Relaxed surfaces of SrSm2S2F4 (I4/mmm)

Miller indices refer to the conventional cell with roughly a = 4.0 Å, c = 19.7 Å. A slab's termination, or an adsorbate's site, needn't be the most stable one. Unless it was free, the lattice is the bulk crystal's, which may come from another functional.

A (110) slab (16 F, 8 S, 8 Sm and 4 Sr atoms), relaxed in r2SCAN+rVV10 with the first 14 atoms held:
36
Lattice="5.5326 0 0 -2.7663 9.7575 0 0 0 26.5252" pbc="T T F"
Sr 2.766 0 11.879
Sm 0 3.036 11.879
S 2.766 3.873 11.879
S 0 5.884 11.879
Sm 2.766 6.721 11.879
F 1.383 1.47 13.263
F 4.149 1.47 13.263
F -1.383 8.288 13.263
F 1.383 8.288 13.263
Sr 0 0 14.646
Sm 2.766 3.036 14.646
S 0 3.873 14.646
S 2.766 5.884 14.646
Sm 0 6.721 14.646
F 2.184 1.407 8.027
F -0.582 8.35 8.027
Sr 0.365 0 8.886
S -0.047 3.769 9.014
S 2.719 5.988 9.014
Sm 2.744 3.138 9.249
Sm -0.022 6.619 9.249
F 4.155 1.454 10.412
F 1.389 8.304 10.412
F 1.312 1.475 10.586
F -1.454 8.283 10.586
F 4.078 1.475 15.939
F 1.312 8.283 15.939
F 1.389 1.454 16.113
F -1.377 8.304 16.113
Sm -0.022 3.138 17.276
Sm 2.744 6.619 17.276
S 2.719 3.769 17.511
S -0.047 5.988 17.511
Sr 3.131 0 17.64
F 4.95 1.407 18.498
F 2.184 8.35 18.498

A (001) slab (8 F, 4 S, 4 Sm and 2 Sr atoms), relaxed in r2SCAN+rVV10:
18
Lattice="3.9121 0 0 0 3.9121 0 0 0 32.9638" pbc="T T F"
S 0 0 7.637
Sm 1.956 1.956 8.565
F 1.956 0 10.134
F 0 1.956 10.134
Sr 0 0 11.6
F 1.956 0 13.072
F 0 1.956 13.072
Sm 1.956 1.956 14.639
S 0 0 15.476
S 1.956 1.956 17.487
Sm 0 0 18.325
F 1.956 0 19.892
F 0 1.956 19.892
Sr 1.956 1.956 21.363
F 1.956 0 22.83
F 0 1.956 22.83
Sm 0 0 24.399
S 1.956 1.956 25.327

A (101) slab (12 F, 6 S, 6 Sm and 3 Sr atoms), relaxed in r2SCAN+rVV10:
27
Lattice="3.9121 0 0 -1.9561 9.9516 0 0 0 26.3896" pbc="T T F"
F 0 3.542 6.966
Sm 1.956 3.806 8.097
F 1.956 1.444 8.35
S 1.956 6.433 8.536
Sr 0 0.108 9.16
F 0 8.899 9.634
S 0 3.599 10.126
Sm 0 6.74 10.536
F 1.956 8.11 11.04
F 0 1.028 11.461
Sm 1.956 2.612 12.042
S 1.956 5.388 12.371
F 0 7.722 12.948
Sr 1.956 9.183 13.195
F 1.956 0.692 13.441
S 0 3.026 14.019
Sm 0 5.802 14.347
F 1.956 7.386 14.928
F 0 0.303 15.35
Sm 1.956 1.674 15.854
S 1.956 4.815 16.263
F 0 9.466 16.756
Sr 1.956 8.306 17.23
S 0 1.98 17.854
F 0 6.969 18.039
Sm 0 4.607 18.293
F 1.956 4.872 19.424

A (103) slab (16 F, 8 S, 8 Sm and 4 Sr atoms), relaxed in r2SCAN+rVV10:
36
Lattice="3.9121 0 0 -1.9561 11.3862 0 0 0 28.2305" pbc="T T F"
S 0 3.52 7.788
F 0 0.414 8.113
F 0 7.926 8.407
Sm 1.956 1.796 8.906
Sr 1.956 9.452 8.927
Sm 0 5.672 9.38
F 0 10.638 9.755
F 1.956 6.996 9.868
S 1.956 4.056 10.598
S 0 1.342 11.086
F 1.956 9.6 11.368
F 0 6.103 11.755
Sm 0 11.001 12.222
Sr 1.956 7.374 12.39
Sm 0 3.707 12.686
F 0 8.65 13.097
F 1.956 5.101 13.435
S 1.956 2.004 13.873
S 1.956 10.687 14.358
F 1.956 7.59 14.796
F 0 4.041 15.133
Sm 0 8.984 15.544
Sr 1.956 5.317 15.841
Sm 0 1.691 16.009
F 0 6.588 16.475
F 1.956 3.091 16.862
S 0 11.349 17.145
S 1.956 8.635 17.633
F 1.956 5.695 18.363
F 0 2.054 18.475
Sm 0 7.019 18.85
Sr 1.956 3.239 19.304
Sm 1.956 10.895 19.325
F 0 4.765 19.823
F 1.956 0.891 20.118
S 0 9.171 20.442

A (001) slab (12 F, 6 S, 6 Sm and 3 Sr atoms), relaxed in r2SCAN+rVV10 with the first 9 atoms held:
27
Lattice="3.9121 0 0 0 3.9121 0 0 0 42.7213" pbc="T T F"
S 1.956 1.956 17.488
Sm 0 0 18.324
F 1.956 0 19.891
F 0 1.956 19.891
Sr 1.956 1.956 21.361
F 1.956 0 22.831
F 0 1.956 22.831
Sm 0 0 24.397
S 1.956 1.956 25.234
S 0 0 7.637
Sm 1.956 1.956 8.565
F 1.956 0 10.134
F 0 1.956 10.134
Sr 0 0 11.6
F 1.956 0 13.072
F 0 1.956 13.072
Sm 1.956 1.956 14.639
S 0 0 15.476
S 0 0 27.245
Sm 1.956 1.956 28.082
F 1.956 0 29.649
F 0 1.956 29.649
Sr 0 0 31.121
F 1.956 0 32.587
F 0 1.956 32.587
Sm 1.956 1.956 34.156
S 0 0 35.084

A (110) slab (24 F, 12 S, 12 Sm and 6 Sr atoms), relaxed in r2SCAN+rVV10 with the first 22 atoms held:
54
Lattice="5.5326 0 0 -2.7663 9.7575 0 0 0 32.0578" pbc="T T F"
F 1.383 1.47 13.263
F 4.149 1.47 13.263
F -1.383 8.288 13.263
F 1.383 8.288 13.263
Sr 0 0 14.646
Sm 2.766 3.036 14.646
S 0 3.873 14.646
S 2.766 5.884 14.646
Sm 0 6.721 14.646
F 1.383 1.47 16.029
F 4.149 1.47 16.029
F -1.383 8.288 16.029
F 1.383 8.288 16.029
Sr 2.766 0 17.412
Sm 0 3.036 17.412
S 2.766 3.873 17.412
S 0 5.884 17.412
Sm 2.766 6.721 17.412
F 1.383 1.47 18.795
F 4.149 1.47 18.795
F -1.383 8.288 18.795
F 1.383 8.288 18.795
F 2.209 1.419 8.036
F -0.557 8.338 8.036
Sr 0.391 0 8.846
S -0.056 3.763 9.005
S 2.711 5.995 9.005
Sm 2.733 3.162 9.272
Sm -0.034 6.596 9.272
F 4.171 1.454 10.407
F 1.405 8.304 10.407
F 1.32 1.462 10.571
F -1.447 8.295 10.571
Sr 2.806 0 11.822
Sm -0.022 2.986 11.866
S 2.746 3.89 11.917
S -0.02 5.868 11.917
Sm 2.744 6.772 11.866
S -0.02 3.89 20.14
S 2.746 5.868 20.14
Sr 0.04 0 20.235
Sm 2.744 2.986 20.192
Sm -0.022 6.772 20.192
F 4.086 1.462 21.487
F 1.32 8.295 21.487
F 1.405 1.454 21.651
F -1.361 8.304 21.651
Sm -0.034 3.162 22.786
Sm 2.733 6.596 22.786
S 2.711 3.763 23.053
S -0.056 5.995 23.053
Sr 3.158 0 23.212
F 4.976 1.419 24.022
F 2.209 8.338 24.022
